Relaxed structures from a DFT study of these cases:
- As in place of one Co atom in the top plane of the ferromagnetic Co(0001) surface
- As in place of one Co atom 1.9 Å below the ferromagnetic Co(0001) surface
- As in place of one Co atom 4.0 Å below the ferromagnetic Co(0001) surface

They can include metastable forms, forms that only their symmetry keeps from distorting, and reference structures, such as a clean host or a free molecule. Many lattices were held, and may come from another functional. Learned potentials proposed many of the starting structures, and made any amorphous part.

A slab (1 As and 53 Co atoms, net moment 83.5 μB), relaxed in rev-vdW-DF2 with the first 18 atoms held:
54
Lattice="7.4199 0 0 -3.7099 6.4258 0 0 0 23.5" pbc="T T F"
Co 0 1.428 5.5
Co 2.473 1.428 5.5
Co 4.947 1.428 5.5
Co -1.237 3.57 5.5
Co 1.237 3.57 5.5
Co 3.71 3.57 5.5
Co -2.473 5.712 5.5
Co 0 5.712 5.5
Co 2.473 5.712 5.5
Co 1.237 0.714 7.497
Co 3.71 0.714 7.497
Co 6.183 0.714 7.497
Co 0 2.856 7.497
Co 2.473 2.856 7.497
Co 4.947 2.856 7.497
Co -1.237 4.998 7.497
Co 1.237 4.998 7.497
Co 3.71 4.998 7.497
Co -0.001 1.428 9.516
Co 2.473 1.425 9.513
Co 4.947 1.428 9.516
Co -1.237 3.569 9.516
Co 1.234 3.572 9.513
Co 3.713 3.571 9.513
Co -2.474 5.712 9.516
Co 0 5.712 9.516
Co 2.473 5.712 9.516
Co 1.232 0.714 11.5
Co 3.714 0.714 11.5
Co 6.183 0.714 11.497
Co -0.002 2.852 11.5
Co 2.473 2.856 11.485
Co 4.949 2.852 11.5
Co -1.237 4.998 11.487
Co 1.238 5.001 11.5
Co 3.708 5.002 11.5
Co -0.002 1.427 13.523
Co 2.473 1.434 13.504
Co 4.948 1.427 13.523
Co -1.237 3.576 13.496
Co 1.242 3.567 13.504
Co 3.705 3.567 13.504
Co -2.469 5.709 13.496
Co -0.005 5.709 13.496
Co 2.473 5.713 13.523
Co 2.473 2.856 15.448
Co 1.217 0.748 15.467
Co 3.729 0.748 15.467
Co 6.183 0.714 15.471
Co 0.02 2.821 15.467
Co 4.926 2.821 15.467
Co 1.276 4.997 15.467
Co 3.67 4.998 15.467
As -1.237 4.998 15.715

A slab (1 As and 53 Co atoms, net moment 83.5 μB), relaxed in rev-vdW-DF2 with the first 18 atoms held:
54
Lattice="7.4199 0 0 -3.7099 6.4258 0 0 0 23.5" pbc="T T F"
Co 0 1.428 5.5
Co 2.473 1.428 5.5
Co 4.947 1.428 5.5
Co -1.237 3.57 5.5
Co 1.237 3.57 5.5
Co 3.71 3.57 5.5
Co -2.473 5.712 5.5
Co 0 5.712 5.5
Co 2.473 5.712 5.5
Co 1.237 0.714 7.497
Co 3.71 0.714 7.497
Co 6.183 0.714 7.497
Co 0 2.856 7.497
Co 2.473 2.856 7.497
Co 4.947 2.856 7.497
Co -1.237 4.998 7.497
Co 1.237 4.998 7.497
Co 3.71 4.998 7.497
Co 0 1.428 9.511
Co 2.476 1.427 9.515
Co 4.944 1.427 9.515
Co -1.237 3.572 9.514
Co 1.237 3.572 9.514
Co 3.71 3.57 9.519
Co -2.472 5.71 9.515
Co 0 5.712 9.515
Co 2.472 5.71 9.515
Co 1.251 0.706 11.467
Co 3.71 0.712 11.497
Co 6.168 0.706 11.467
Co 0 2.873 11.467
Co 2.476 2.857 11.498
Co 4.944 2.857 11.498
Co -1.235 4.999 11.497
Co 1.235 4.999 11.497
Co 3.71 4.995 11.498
As 0 1.428 13.499
Co 2.513 1.43 13.536
Co 4.907 1.43 13.536
Co -1.259 3.603 13.535
Co 1.259 3.603 13.535
Co 3.71 3.57 13.535
Co -2.455 5.676 13.536
Co 0 5.712 13.536
Co 2.455 5.676 13.536
Co 1.26 0.7 15.522
Co 3.71 0.707 15.502
Co 6.16 0.7 15.522
Co 0 2.882 15.521
Co 2.479 2.859 15.483
Co 4.94 2.859 15.483
Co -1.231 5 15.502
Co 1.231 5 15.502
Co 3.71 4.99 15.483

A slab (1 As and 53 Co atoms, net moment 83.3 μB), relaxed in rev-vdW-DF2 with the first 18 atoms held:
54
Lattice="7.4199 0 0 -3.7099 6.4258 0 0 0 23.5" pbc="T T F"
Co 0 1.428 5.5
Co 2.473 1.428 5.5
Co 4.947 1.428 5.5
Co -1.237 3.57 5.5
Co 1.237 3.57 5.5
Co 3.71 3.57 5.5
Co -2.473 5.712 5.5
Co 0 5.712 5.5
Co 2.473 5.712 5.5
Co 1.237 0.714 7.497
Co 3.71 0.714 7.497
Co 6.183 0.714 7.497
Co 0 2.856 7.497
Co 2.473 2.856 7.497
Co 4.947 2.856 7.497
Co -1.237 4.998 7.497
Co 1.237 4.998 7.497
Co 3.71 4.998 7.497
Co -0.002 1.427 9.519
Co 2.473 1.435 9.517
Co 4.949 1.427 9.519
Co -1.237 3.552 9.476
Co 1.243 3.567 9.517
Co 3.704 3.566 9.517
Co -2.489 5.721 9.476
Co 0.016 5.721 9.476
Co 2.473 5.714 9.519
Co 1.222 0.747 11.511
Co 3.725 0.747 11.511
Co 6.183 0.714 11.508
Co 0.021 2.826 11.511
Co 4.925 2.826 11.511
Co 2.473 2.856 11.504
As -1.237 4.998 11.501
Co 1.273 4.994 11.511
Co 3.674 4.994 11.511
Co -0.004 1.426 13.546
Co 2.473 1.433 13.547
Co 4.95 1.426 13.546
Co 1.241 3.567 13.546
Co 3.706 3.568 13.547
Co 2.473 5.716 13.546
Co -1.237 3.554 13.579
Co -2.487 5.72 13.579
Co 0.013 5.72 13.579
Co 1.235 0.716 15.493
Co 3.712 0.716 15.493
Co 6.183 0.714 15.498
Co 0.001 2.853 15.493
Co 2.473 2.856 15.486
Co 4.946 2.853 15.494
Co -1.237 4.997 15.509
Co 1.24 4.998 15.493
Co 3.707 4.999 15.493
